Relaxed structures: I-42d CuInS2(101) on Fm-3m BaO(100)

3 cells of CuInS2(101) on 7 of BaO(100), with [010] along [001]; the film is strained by +3.9% and +0.4% in the plane and −1.9% along its normal. The learned potential PET-MAD placed the film on the substrate, for up to three pairs of terminations. DFT then relaxed up to 6 Å on each side of the interface, with the rest of the substrate held and the rest of the film rigid, and the same atoms of each slab alone.

The strained slab of I-42d CuInS2(101) alone (30 Cu, 30 In and 60 S atoms), relaxed in r2SCAN+rVV10:
120
Lattice="3.9007 3.9007 0 -15.6027 11.702 0 0 0 38.4" pbc="T T F"
S 0.378 1.608 7.547
S -2.221 8.109 7.547
S -8.723 10.709 7.548
S -2.216 4.491 8.731
S -8.717 7.091 8.731
S -11.317 13.592 8.731
In -1.538 2.175 8.834
In -4.137 8.675 8.834
In -10.638 11.275 8.834
In 1.914 2.07 9.372
In -4.588 4.671 9.372
In -7.188 11.172 9.372
S 1.339 4.397 10.278
S -5.162 6.998 10.278
S -11.663 9.598 10.278
Cu -0.951 4.796 10.624
Cu -7.452 7.397 10.624
Cu -10.053 13.898 10.624
S -1.331 7.021 11.264
S -7.832 9.622 11.264
S -14.333 12.222 11.263
Cu -0.918 1.009 11.847
Cu -3.518 7.511 11.848
Cu -10.019 10.111 11.848
S -1.312 3.259 12.333
S -7.814 5.86 12.333
S -10.414 12.361 12.333
In -3.645 3.701 13.087
In -6.246 10.202 13.087
In -12.747 12.803 13.087
S 2.557 3.518 13.68
S -3.944 6.118 13.68
S -10.445 8.718 13.68
In 0.141 3.816 14.271
In -6.36 6.416 14.271
In -8.961 12.917 14.271
S -0.324 6.166 15.031
S -6.825 8.766 15.031
S -13.326 11.367 15.031
Cu 0.025 0.057 15.493
Cu -2.575 6.558 15.493
Cu -9.076 9.158 15.493
S -0.51 2.248 16.096
S -3.111 8.749 16.096
S -9.612 11.35 16.096
Cu -2.702 2.78 16.701
Cu -5.303 9.281 16.701
Cu -11.804 11.881 16.701
S -3.088 5.032 17.157
S -9.589 7.632 17.157
S -12.189 14.133 17.157
In 1.064 2.893 17.921
In -5.437 5.493 17.921
In -8.038 11.994 17.921
S 0.765 5.309 18.513
S -5.736 7.91 18.513
S -12.237 10.51 18.513
In -1.651 5.608 19.104
In -8.152 8.208 19.104
In -10.753 14.709 19.104
S 0.485 1.457 19.865
S -2.116 7.958 19.865
S -8.617 10.558 19.865
Cu -1.767 1.849 20.327
Cu -4.367 8.35 20.327
Cu -10.868 10.95 20.327
S -2.302 4.04 20.93
S -8.803 6.64 20.93
S -11.404 13.142 20.93
Cu -4.494 4.572 21.535
Cu -7.095 11.073 21.535
Cu -13.596 13.673 21.535
S 1.621 4.223 21.991
S -4.88 6.824 21.991
S -11.381 9.424 21.991
In -0.728 4.685 22.755
In -7.229 7.285 22.755
In -9.829 13.786 22.755
S -1.026 7.101 23.347
S -7.528 9.702 23.347
S -14.029 12.302 23.347
In -0.842 0.899 23.938
In -3.443 7.4 23.938
In -9.944 10 23.938
S -1.307 3.249 24.698
S -3.908 9.75 24.698
S -10.409 12.35 24.698
Cu -3.559 3.641 25.16
Cu -6.159 10.142 25.16
Cu -12.66 12.742 25.16
S 2.407 3.231 25.763
S -4.094 5.832 25.763
S -10.595 8.432 25.763
Cu 0.227 3.732 26.372
Cu -6.274 6.332 26.372
Cu -8.874 12.833 26.372
S -0.107 5.982 26.812
S -6.608 8.583 26.812
S -13.109 11.183 26.812
In -2.452 6.399 27.554
In -8.953 8.999 27.554
In -15.454 11.6 27.554
S -0.207 2.3 28.138
S -2.807 8.801 28.138
S -9.308 11.402 28.138
In -2.624 2.528 28.872
In -5.225 9.029 28.872
In -11.726 11.629 28.872
S -3.183 4.952 29.472
S -9.684 7.553 29.472
S -12.284 14.054 29.472
Cu 1.154 3.257 29.619
Cu -5.347 5.858 29.619
Cu -7.947 12.359 29.619
Cu -1.19 5.084 30.265
Cu -7.691 7.685 30.265
Cu -10.291 14.186 30.265
S 0.86 5.064 30.853
S -5.641 7.664 30.853
S -12.142 10.264 30.853

The interface (49 Ba, 30 Cu, 30 In, 49 O and 60 S atoms), relaxed in r2SCAN+rVV10:
218
Lattice="3.9007 3.9007 0 -15.6027 11.702 0 0 0 56" pbc="T T F"
Ba -3.901 3.9 6.763
Ba 0 3.9 6.763
Ba 3.9 3.899 6.763
Ba -7.802 7.8 6.763
Ba -3.901 7.8 6.763
Ba -11.703 11.701 6.763
Ba -7.802 11.701 6.763
O -1.955 1.942 6.901
O -5.856 5.843 6.901
O -1.955 5.843 6.901
O -9.757 9.743 6.901
O -5.856 9.743 6.901
O -13.657 13.644 6.901
O -9.757 13.644 6.901
O -3.908 3.905 9.434
O -0.007 3.905 9.434
O 3.893 3.905 9.434
O -7.809 7.806 9.434
O -3.908 7.806 9.434
O -11.709 11.706 9.434
O -7.809 11.706 9.434
Ba -1.947 1.954 9.492
Ba 1.953 1.954 9.492
Ba -5.848 5.855 9.492
Ba -1.947 5.855 9.492
Ba -9.749 9.755 9.492
Ba -5.848 9.755 9.492
Ba -9.749 13.656 9.492
Ba 0 0 12.273
O -1.95 1.95 12.273
O 1.95 1.95 12.273
Ba -3.901 3.901 12.273
Ba 0 3.901 12.273
O -5.851 5.851 12.273
O -1.95 5.851 12.273
Ba -7.801 7.801 12.273
Ba -3.901 7.801 12.273
O -9.752 9.752 12.273
O -5.851 9.752 12.273
Ba -11.702 11.702 12.273
Ba -7.801 11.702 12.273
O -9.752 13.652 12.273
O 0 0 15.031
Ba -1.95 1.95 15.031
Ba 1.95 1.95 15.031
O -3.901 3.901 15.031
O 0 3.901 15.031
Ba -5.851 5.851 15.031
Ba -1.95 5.851 15.031
O -7.801 7.801 15.031
O -3.901 7.801 15.031
Ba -9.752 9.752 15.031
Ba -5.851 9.752 15.031
O -11.702 11.702 15.031
O -7.801 11.702 15.031
Ba -9.752 13.652 15.031
Ba 0 0 17.789
O -1.95 1.95 17.789
O 1.95 1.95 17.789
Ba -3.901 3.901 17.789
Ba 0 3.901 17.789
O -5.851 5.851 17.789
O -1.95 5.851 17.789
Ba -7.801 7.801 17.789
Ba -3.901 7.801 17.789
O -9.752 9.752 17.789
O -5.851 9.752 17.789
Ba -11.702 11.702 17.789
Ba -7.801 11.702 17.789
O -9.752 13.652 17.789
Ba -1.948 1.973 20.542
Ba 1.943 1.968 20.533
Ba -5.833 5.842 20.532
Ba -9.758 13.657 20.546
O -0.005 0.013 20.63
O -3.891 3.922 20.639
O 0.014 3.893 20.575
Ba -1.927 5.851 20.553
O -3.885 7.814 20.589
Ba -9.761 9.722 20.616
Ba -5.866 9.741 20.598
O -11.644 11.668 20.621
O -7.857 7.819 20.677
O -7.826 11.675 20.697
O -1.988 1.906 23.097
O 1.953 1.961 23.12
O -5.753 5.879 23.087
O -1.936 5.894 23.134
O -9.707 13.774 23.054
Ba -3.853 7.76 23.225
O -5.962 9.748 23.154
Ba -0.003 0.024 23.304
Ba 0.035 3.94 23.259
Ba -11.825 11.802 23.29
Ba -3.869 3.919 23.359
Ba -7.713 7.679 23.395
Ba -7.864 11.668 23.377
O -9.771 9.626 23.561
Cu -9.957 9.681 25.413
S -1.21 2.964 26.096
S -3.864 9.474 26.139
S -10.219 11.879 26.125
Cu 2.7 4.785 26.527
Cu -3.745 7.401 26.613
S -10.283 8.248 27.135
Cu -5.755 9.996 27.224
Cu -12.039 12.395 27.233
S 2.653 2.8 27.309
Cu -3.027 3.293 27.294
S -3.89 5.409 27.355
In -8.77 12.486 27.944
In 0.252 3.364 28.032
In -6.288 6.029 28.032
S -0.021 5.78 28.728
S -6.521 8.453 28.657
S -12.971 10.994 28.676
In -8.955 8.746 29.222
In -2.425 6.158 29.289
In -11.472 15.208 29.255
S -0.23 1.947 30.028
S -2.853 8.495 30.035
S -9.295 11.098 29.987
Cu -2.465 2.335 30.472
Cu -5.114 8.837 30.457
Cu -11.543 11.43 30.453
S -2.987 4.517 31.068
S -9.488 7.118 31.068
S -12.089 13.619 31.068
Cu 1.322 2.448 31.673
Cu -5.179 5.049 31.673
Cu -7.78 11.55 31.673
S 0.936 4.7 32.13
S -5.565 7.301 32.13
S -12.066 9.901 32.13
In -1.413 5.162 32.893
In -7.914 7.762 32.893
In -10.515 14.263 32.893
S 0.889 1.077 33.486
S -1.712 7.579 33.486
S -8.213 10.179 33.486
In -1.528 1.376 34.076
In -4.128 7.877 34.076
In -10.629 10.477 34.076
S -1.992 3.726 34.837
S -4.593 10.227 34.837
S -11.094 12.828 34.837
Cu -4.244 4.118 35.299
Cu -6.844 10.619 35.299
Cu -13.345 13.22 35.299
S 1.722 3.709 35.902
S -4.779 6.309 35.902
S -11.28 8.909 35.902
Cu -0.47 4.24 36.507
Cu -6.971 6.841 36.507
Cu -9.572 13.342 36.507
S -0.855 6.492 36.963
S -7.357 9.093 36.963
S -13.858 11.693 36.963
In -0.604 0.453 37.727
In -3.205 6.954 37.727
In -9.706 9.554 37.727
S -0.903 2.869 38.319
S -3.503 9.37 38.319
S -10.005 11.971 38.319
In -3.32 3.168 38.91
In -5.92 9.669 38.91
In -12.421 12.269 38.91
S 2.717 2.917 39.67
S -3.784 5.518 39.67
S -10.285 8.118 39.67
Cu 0.465 3.309 40.133
Cu -6.036 5.91 40.133
Cu -8.636 12.411 40.133
S -0.07 5.5 40.735
S -6.571 8.101 40.735
S -13.072 10.701 40.735
Cu -2.262 6.032 41.341
Cu -8.763 8.633 41.341
Cu -11.364 15.134 41.341
S -0.047 1.783 41.797
S -2.647 8.284 41.797
S -9.149 10.885 41.797
In -2.397 2.245 42.56
In -4.997 8.746 42.56
In -11.498 11.346 42.56
S -2.695 4.661 43.153
S -9.196 7.262 43.153
S -11.797 13.763 43.153
In 1.39 2.359 43.743
In -5.112 4.96 43.743
In -7.712 11.461 43.743
S 0.946 4.692 44.498
S -5.555 7.293 44.498
S -12.056 9.893 44.498
Cu -1.306 5.088 44.98
Cu -7.807 7.688 44.98
Cu -10.408 14.189 44.98
S -1.791 7.275 45.567
S -8.292 9.875 45.567
S -14.793 12.476 45.567
Cu -1.418 1.157 46.205
Cu -4.019 7.659 46.205
Cu -10.52 10.259 46.205
S -1.819 3.444 46.552
S -4.419 9.945 46.552
S -10.92 12.545 46.552
In -4.144 4.019 47.458
In -6.744 10.52 47.458
In -13.245 13.12 47.458
In -0.142 4.465 48.001
In -6.643 7.066 48.001
In -9.244 13.567 48.001
S 2.174 3.792 48.095
S -4.327 6.393 48.095
S -10.828 8.993 48.095
S -0.717 6.385 49.279
S -7.218 8.985 49.279
S -13.719 11.586 49.279

The strained slab of I-42d CuInS2(101) alone (30 Cu, 30 In and 60 S atoms), relaxed in r2SCAN+rVV10:
120
Lattice="3.9007 3.9007 0 -15.6027 11.702 0 0 0 38.4" pbc="T T F"
S -1.169 2.957 7.546
S -3.769 9.458 7.546
S -10.271 12.059 7.546
Cu -1.159 0.9 8.103
Cu -3.76 7.402 8.103
Cu -10.261 10.002 8.104
Cu -2.969 3.236 8.794
Cu -5.569 9.738 8.794
Cu -12.07 12.338 8.794
S 2.635 2.813 8.91
S -3.866 5.413 8.91
S -10.367 8.014 8.91
In 0.21 3.351 9.529
In -6.291 5.952 9.529
In -8.891 12.453 9.529
S -0.018 5.768 10.258
S -6.519 8.369 10.258
S -13.02 10.969 10.257
In -2.427 6.133 10.849
In -8.928 8.733 10.849
In -11.529 15.234 10.849
S -0.242 1.976 11.588
S -2.842 8.478 11.588
S -9.343 11.078 11.588
Cu -2.492 2.312 12.03
Cu -5.092 8.813 12.029
Cu -11.594 11.414 12.029
S -2.998 4.497 12.643
S -5.598 10.998 12.643
S -12.099 13.598 12.643
Cu 1.311 2.428 13.248
Cu -5.19 5.028 13.248
Cu -7.79 11.529 13.248
S 0.926 4.68 13.704
S -5.575 7.28 13.704
S -12.076 9.881 13.704
In -1.424 5.141 14.467
In -7.925 7.742 14.467
In -10.525 14.243 14.467
S 0.878 1.057 15.06
S -1.722 7.558 15.06
S -8.223 10.159 15.06
In -1.538 1.355 15.651
In -4.139 7.856 15.651
In -10.64 10.457 15.651
S -2.003 3.705 16.411
S -4.603 10.207 16.411
S -11.104 12.807 16.411
Cu -4.255 4.097 16.873
Cu -6.855 10.599 16.873
Cu -13.356 13.199 16.873
S 1.711 3.688 17.476
S -4.79 6.288 17.476
S -11.291 8.889 17.476
Cu -0.481 4.22 18.081
Cu -6.982 6.82 18.081
Cu -9.582 13.321 18.081
S -0.866 6.472 18.537
S -7.367 9.072 18.537
S -13.868 11.673 18.537
In 3.286 4.333 19.301
In -3.216 6.933 19.301
In -9.717 9.534 19.301
S -0.914 2.849 19.893
S -3.514 9.35 19.893
S -10.015 11.95 19.893
In -3.33 3.147 20.484
In -5.931 9.648 20.484
In -12.432 12.249 20.484
S 2.706 2.897 21.245
S -3.795 5.497 21.245
S -10.296 8.098 21.245
Cu 0.455 3.289 21.707
Cu -6.046 5.889 21.707
Cu -8.647 12.39 21.707
S -0.081 5.48 22.31
S -6.582 8.081 22.31
S -13.083 10.681 22.31
Cu -2.273 6.012 22.915
Cu -8.774 8.612 22.915
Cu -11.374 15.113 22.915
S -0.058 1.763 23.371
S -2.658 8.264 23.371
S -9.159 10.864 23.371
In -2.407 2.224 24.134
In -5.008 8.725 24.134
In -11.509 11.326 24.134
S -2.706 4.641 24.727
S -9.207 7.241 24.727
S -11.807 13.742 24.727
In 1.379 2.339 25.318
In -5.122 4.939 25.318
In -7.723 11.44 25.318
S 0.935 4.671 26.072
S -5.566 7.272 26.072
S -12.067 9.872 26.072
Cu -1.317 5.067 26.555
Cu -7.818 7.668 26.555
Cu -10.418 14.169 26.555
S -1.802 7.254 27.141
S -8.303 9.855 27.141
S -14.804 12.455 27.141
Cu -1.429 1.137 27.779
Cu -4.029 7.638 27.779
Cu -10.53 10.239 27.779
S -1.829 3.423 28.126
S -4.43 9.924 28.126
S -10.931 12.525 28.126
In -4.154 3.998 29.032
In -6.755 10.499 29.032
In -13.256 13.1 29.032
In -0.153 4.445 29.575
In -6.654 7.045 29.575
In -9.254 13.547 29.575
S 2.163 3.772 29.67
S -4.338 6.372 29.67
S -10.839 8.973 29.67
S -0.728 6.364 30.853
S -7.229 8.965 30.853
S -13.73 11.565 30.853
